Relaxed surfaces of CdPb3Ru4O14 (Pmna)

Miller indices refer to the conventional cell with roughly a = 7.3 Å, b = 7.2 Å, c = 10.3 Å. A slab's termination, or an adsorbate's site, needn't be the most stable one. Unless it was free, the lattice is the bulk crystal's, which may come from another functional.

A (100) slab (4 Cd, 56 O, 12 Pb and 16 Ru atoms, net moment 1.8 μB), relaxed in r2SCAN with the first 36 atoms held:
88
Lattice="7.2393 0 0 0 10.2763 0 0 0 29.031" pbc="T T F"
O 6.872 1.282 11.688
O 0.367 8.994 11.688
O 4.034 1.289 11.774
O 3.206 8.987 11.774
Cd 0 5.138 13.077
Ru 0 0 13.154
Ru 3.62 0 13.16
O 1.808 0.746 13.185
O 5.409 3.264 13.15
O 1.657 3.893 13.226
Pb 3.62 5.138 13.173
O 5.582 6.383 13.226
O 1.83 7.012 13.15
O 5.432 9.53 13.185
O 6.852 1.333 14.516
O 0.387 8.943 14.516
O 3.93 1.293 14.628
O 3.309 8.983 14.628
Pb 1.692 2.569 14.974
Ru 5.404 2.569 14.974
Ru 1.835 7.707 14.974
Pb 5.547 7.707 14.974
O 3.93 3.845 15.321
O 3.309 6.432 15.321
O 6.852 3.805 15.433
O 0.387 6.471 15.433
O 1.657 1.245 16.722
O 5.582 9.031 16.722
Pb 3.62 0 16.776
O 5.409 1.874 16.798
O 1.808 4.392 16.764
Ru 0 5.138 16.794
Ru 3.62 5.138 16.788
O 5.432 5.885 16.764
O 1.83 8.402 16.798
Cd 0 0 16.871
O 6.227 2.073 6.538
O 2.094 8.537 6.557
Pb 1.734 2.748 7.534
Pb 5.427 7.35 7.488
O 3.763 1.422 7.572
Ru 5.24 2.556 7.839
O 4.015 3.945 7.915
Ru 1.773 7.571 7.905
O 0.375 6.386 8.015
O 3.283 6.49 8.126
O 6.725 3.81 8.305
O 5.58 8.948 8.954
O 1.504 1.291 9.172
O 1.817 4.361 9.438
O 5.444 5.943 9.448
Pb 3.613 0.104 9.46
O 5.471 1.733 9.51
Ru 3.634 5.143 9.508
Ru 7.233 5.087 9.534
O 1.729 8.498 9.515
Cd 7.17 10.225 9.677
O 4.05 3.828 10.85
O 0.383 6.444 10.932
O 3.211 6.376 10.936
O 6.877 3.882 11.017
Pb 1.706 2.544 11.269
Pb 5.531 7.711 11.259
Ru 5.418 2.565 11.366
Ru 1.85 7.706 11.358
O 3.945 3.874 18.216
O 3.296 6.403 18.216
O 6.871 3.866 18.25
O 0.367 6.411 18.251
Ru 5.38 2.645 18.678
Ru 1.859 7.631 18.678
Pb 1.691 2.645 18.757
Pb 5.548 7.631 18.753
O 3.896 1.317 18.874
O 3.344 8.96 18.873
O 6.896 1.421 19.216
O 0.344 8.856 19.216
Ru 3.62 -0.001 20.153
O 1.857 0.64 20.281
Pb 3.62 5.139 20.337
O 5.382 9.634 20.278
Ru 0 0 20.389
O 5.268 3.292 20.369
Cd 7.237 5.139 20.399
O 1.973 6.985 20.369
O 1.708 3.97 20.552
O 5.528 6.312 20.553
O 7.237 -0.001 22.064

A (100) slab (4 Cd, 56 O, 12 Pb and 16 Ru atoms, net moment 2.3 μB), relaxed in r2SCAN with the first 30 atoms held:
88
Lattice="7.2393 0 0 0 10.2763 0 0 0 27.7414" pbc="T T F"
Pb 1.701 2.569 11.321
Ru 5.406 2.569 11.321
Ru 1.833 7.707 11.321
Pb 5.538 7.707 11.321
O 6.872 1.282 11.688
O 0.367 8.994 11.688
O 4.034 1.289 11.774
O 3.206 8.987 11.774
Cd 0 5.138 13.077
Ru 0 0 13.154
Ru 3.62 0 13.16
O 1.808 0.746 13.185
O 5.409 3.264 13.15
O 1.657 3.893 13.226
Pb 3.62 5.138 13.173
O 5.582 6.383 13.226
O 1.83 7.012 13.15
O 5.432 9.53 13.185
O 6.852 1.333 14.516
O 0.387 8.943 14.516
O 3.93 1.293 14.628
O 3.309 8.983 14.628
Pb 1.692 2.569 14.974
Ru 5.404 2.569 14.974
Ru 1.835 7.707 14.974
Pb 5.547 7.707 14.974
O 3.93 3.845 15.321
O 3.309 6.432 15.321
O 6.852 3.805 15.433
O 0.387 6.471 15.433
O 6.337 2.084 6.58
O 0.902 8.192 6.58
O 3.834 1.449 7.523
Pb 1.717 2.787 7.543
Pb 5.522 7.489 7.543
O 3.405 8.827 7.523
Ru 5.274 2.564 7.83
Ru 1.965 7.712 7.83
O 4.039 3.942 7.909
O 3.201 6.334 7.909
O 6.748 3.841 8.301
O 0.491 6.435 8.301
O 1.562 1.324 9.17
O 5.677 8.952 9.17
Pb 3.62 0 9.298
O 5.471 1.742 9.494
O 1.816 4.338 9.467
Ru 0 5.138 9.519
Ru 3.62 5.138 9.452
O 5.423 5.938 9.467
O 1.768 8.535 9.494
Cd 0 0 9.676
O 4.058 3.84 10.809
O 3.181 6.437 10.809
O 6.869 3.86 11.006
O 0.371 6.417 11.006
Pb 3.62 0 16.714
O 1.774 1.172 16.821
O 5.383 1.84 16.756
O 1.807 4.396 16.756
Ru 0 5.138 16.767
Ru 3.62 5.138 16.771
O 5.432 5.881 16.756
O 1.856 8.437 16.756
O 5.465 9.105 16.821
Cd 0 0 16.867
O 3.993 3.82 18.115
O 3.247 6.457 18.115
O 6.876 3.864 18.235
O 0.363 6.413 18.235
Pb 1.816 2.865 18.624
Pb 5.424 7.411 18.624
Ru 5.4 2.623 18.679
Ru 1.839 7.654 18.679
O 3.935 1.255 18.918
O 3.304 9.021 18.918
O 6.883 1.304 18.993
O 0.357 8.973 18.993
Ru 0 0 20.308
Ru 3.62 0 20.273
Cd 0 5.138 20.312
O 5.307 3.238 20.38
O 1.932 7.038 20.38
O 1.815 4.093 20.463
O 5.425 6.183 20.463
O 1.82 0.189 20.867
O 5.419 10.087 20.867
Pb 3.62 5.138 21.276

A (101) slab (4 Cd, 56 O, 12 Pb and 16 Ru atoms, net moment 0.3 μB), relaxed in r2SCAN with the first 37 atoms held:
88
Lattice="7.2393 0 0 0 12.6084 0 0 0 24.9242" pbc="T T F"
O 3.93 4.393 10.841
O 5.432 6.891 10.835
O 1.808 0.63 10.895
O 0.367 10.718 10.851
O 3.206 10.762 10.924
O 6.852 4.425 10.955
Ru 0 0.004 11.303
Ru 3.62 0.007 11.308
Pb 1.692 3.152 11.297
Ru 5.404 3.152 11.297
Ru 0 6.301 11.292
Ru 3.62 6.297 11.287
Ru 1.833 9.456 11.297
Pb 5.538 9.456 11.297
O 6.852 1.879 11.64
O 1.808 5.674 11.7
O 0.367 8.195 11.744
O 3.206 8.151 11.671
O 3.93 1.912 11.754
O 5.432 12.021 11.76
O 5.409 3.643 13.186
O 4.034 6.05 13.164
O 6.872 6.105 13.23
O 1.83 9.95 13.191
O 0.387 12.314 13.185
O 3.309 12.412 13.253
O 1.657 3.086 13.489
O 5.582 9.481 13.617
Cd 0 8.38 14.217
Pb 3.62 2.102 14.254
Cd 0 2.157 14.332
Pb 1.701 5.269 14.275
Ru 5.406 5.269 14.275
Pb 3.62 8.435 14.295
Ru 1.835 11.573 14.275
Pb 5.547 11.573 14.275
O 5.582 1.056 14.932
O 3.982 1.794 7.336
O 0.413 8.132 7.343
O 6.767 1.894 7.373
O 1.782 5.723 7.422
O 3.252 8.151 7.357
O 5.484 12.045 7.434
O 5.579 5.378 7.606
O 1.655 11.532 7.558
Ru 5.314 1.032 8.218
Cd 7.148 4.095 8.237
Ru 1.904 7.34 8.203
Cd 0.038 10.379 8.212
Pb 1.492 0.987 8.275
Pb 3.609 4.278 8.296
Pb 5.772 7.286 8.343
Pb 3.511 10.539 8.326
O 5.551 9.288 8.883
O 1.65 3.156 9.036
O 5.377 2.673 9.439
O 3.349 6.482 9.374
O 1.842 8.988 9.44
O 3.984 0.233 9.454
O 6.86 0.271 9.456
O 0.39 6.597 9.456
O 1.792 0.65 15.291
O 3.948 4.421 15.291
O 6.867 4.376 15.319
O 5.471 6.951 15.304
O 1.586 7.503 15.334
O 3.309 10.746 15.288
O 0.353 10.775 15.317
O 5.429 11.144 16.796
O 3.192 2.354 16.869
O 1.784 4.762 17.023
O 3.99 8.648 17.003
Ru 1.822 1.006 17.142
O 0.36 2.322 17.118
Ru 3.646 4.244 17.131
Ru 3.586 10.564 17.146
Ru 7.173 4.253 17.187
Ru 5.419 7.316 17.166
O 6.762 8.712 17.208
Ru 0.059 10.55 17.16
Pb 5.513 1.055 17.302
O 3.997 6.1 17.537
Pb 1.766 7.457 17.504
O 5.391 3.68 17.605
O 6.758 6.058 17.635
O 0.379 12.374 17.631
O 3.155 12.373 17.575
O 1.832 10 17.659

A (010) slab (4 Cd, 56 O, 12 Pb and 16 Ru atoms, net moment 3.1 μB), relaxed in r2SCAN with the first 36 atoms held:
88
Lattice="7.3055 0 0 0 10.2763 0 0 0 28.8987" pbc="T T F"
O 1.368 1.333 11.631
O 5.846 1.282 11.611
O 2.285 3.805 11.631
O 5.112 3.856 11.611
O 0.078 6.383 12.901
Pb 1.826 7.707 12.936
Pb 5.479 7.707 12.945
O 3.575 9.031 12.901
O 3.65 1.874 13.074
Ru 1.826 2.569 13.079
Ru 5.479 2.569 13.077
O 0.003 3.264 13.074
O 3.616 5.885 13.051
O 0.037 9.53 13.051
O 5.931 1.289 14.449
O 5.027 3.849 14.449
O 1.48 1.293 14.553
O 2.173 3.845 14.553
Ru 0.013 0 14.863
Pb 3.628 0 14.863
Pb 0.025 5.138 14.863
Ru 3.64 5.138 14.863
O 2.173 6.432 15.174
O 1.48 8.983 15.174
O 5.027 6.427 15.277
O 5.931 8.987 15.277
Ru 1.826 7.707 16.648
Ru 5.479 7.707 16.65
O 0.037 0.746 16.675
O 3.616 4.392 16.675
O 0.003 7.012 16.653
O 3.65 8.402 16.653
O 3.575 1.245 16.826
Pb 1.826 2.569 16.791
Pb 5.479 2.569 16.781
O 0.078 3.893 16.826
O 3.431 4.364 6.432
O 6.492 0.627 6.525
O 1.68 1.24 7.559
Pb 0.107 5.511 7.551
Pb 3.641 10.084 7.565
Ru 0.213 0.086 7.769
Ru 3.7 5.314 7.797
O 1.454 8.965 7.85
O 5.135 6.436 7.985
O 2.221 6.459 7.969
O 6.029 9.052 8.219
O 0.204 4.125 9.251
O 3.668 8.449 9.343
O 7.296 0.852 9.447
O 3.724 1.084 9.413
O 3.601 4.362 9.411
O 0.016 6.955 9.391
Ru 1.846 7.73 9.429
Ru 5.515 7.779 9.453
Pb 1.822 2.473 9.58
Pb 5.486 2.604 9.611
O 1.362 8.961 10.84
O 5.096 6.42 10.865
O 2.295 6.52 10.872
O 5.858 8.963 10.944
Cd 7.23 5.156 11.149
Cd 3.742 0.026 11.241
Ru 0.01 0.003 11.274
Ru 3.619 5.149 11.254
O 2.201 6.438 18.07
O 1.455 8.977 18.07
O 5.154 6.441 18.159
O 5.803 8.974 18.156
Cd 7.282 5.226 18.517
Cd 3.674 10.179 18.51
Ru 3.674 5.198 18.563
Ru 7.283 10.218 18.562
O 1.431 1.316 18.769
O 2.231 3.817 18.767
O 5.738 1.113 19.169
O 5.211 4.023 19.165
Pb 1.826 7.708 19.962
Ru 1.828 2.568 20.102
O 3.5 5.979 20.223
O 0.149 9.43 20.22
O 0.234 6.449 20.254
Pb 5.481 7.71 20.288
O 3.419 8.965 20.255
O 3.563 2.147 20.41
Ru 5.481 2.57 20.353
O 0.089 3.006 20.376
O 5.493 2.563 22.038

A (011) slab (4 Cd, 56 O, 12 Pb and 16 Ru atoms, net moment 0.7 μB), relaxed in r2SCAN with the first 36 atoms held:
88
Lattice="7.3055 0 0 0 12.5702 0 0 0 24.8726" pbc="T T F"
O 2.285 2.888 10.802
O 5.112 2.941 10.815
O 0.003 6.787 10.837
O 1.48 9.249 10.763
O 5.931 9.194 10.85
O 3.65 0.478 10.87
Ru 1.826 7.357 11.233
Ru 5.479 7.357 11.234
Ru 1.826 1.043 11.274
Ru 5.479 1.044 11.273
Ru 3.646 4.2 11.253
Cd 7.235 4.2 11.253
Ru 0.013 10.486 11.253
Pb 3.628 10.486 11.253
O 3.65 7.923 11.637
O 0.003 1.614 11.67
O 2.285 5.513 11.705
O 5.112 5.46 11.692
O 1.48 11.722 11.744
O 5.931 11.778 11.657
O 5.027 1.301 13.132
O 1.368 7.534 13.128
O 2.173 1.237 13.214
O 3.616 3.77 13.161
O 5.846 7.564 13.174
O 0.037 10.052 13.165
O 0.078 4.264 13.325
O 3.575 10.373 13.575
Pb 1.826 5.326 14.117
Pb 5.479 5.321 14.124
Pb 0.025 2.116 14.213
Ru 3.64 2.116 14.213
Ru 0.006 8.401 14.213
Cd 3.723 8.401 14.213
Pb 1.826 11.476 14.309
Pb 5.479 11.481 14.301
O 4.981 5.525 7.245
O 3.538 7.932 7.346
O 1.389 11.783 7.311
O 0.078 1.728 7.419
O 0.277 8.55 7.414
O 5.858 11.862 7.359
O 2.193 5.371 7.45
O 3.511 2.053 7.608
Pb 5.646 9.594 8.149
Ru 0.037 0.013 8.186
Cd 3.609 0.032 8.196
Pb 0.055 6.303 8.222
Ru 3.66 6.258 8.19
Pb 5.471 3.009 8.34
Pb 1.945 9.307 8.294
Pb 1.849 3.035 8.439
O 3.507 10.567 8.826
O 0.143 4.119 9.151
O 2.147 7.195 9.349
O 1.434 0.864 9.417
O 5.841 0.874 9.402
O 3.635 4.614 9.393
O 5.043 7.062 9.405
O 0.041 10.923 9.38
O 0.084 12.533 15.114
O 3.61 0.426 15.229
O 7.303 6.69 15.243
O 1.422 9.292 15.248
O 5.113 2.927 15.256
O 2.174 2.974 15.254
O 3.652 6.577 15.264
O 5.835 9.254 15.276
O 2.28 11.307 16.678
O 0 2.536 16.927
O 5.128 11.387 16.93
O 1.438 5.026 17.003
O 5.94 4.986 16.985
Ru 3.639 0.097 17.091
Ru 1.868 3.116 17.112
Ru 5.418 3.133 17.1
Ru 7.294 6.359 17.108
Ru 1.785 9.46 17.096
Cd 7.194 0.113 17.239
O 3.669 8.97 17.191
Ru 5.557 9.45 17.155
Pb 3.575 6.405 17.427
O 1.399 7.597 17.536
O 0.033 10.124 17.539
O 2.194 1.244 17.557
O 5.117 1.304 17.587
O 3.637 3.612 17.567
O 6.003 7.649 17.594
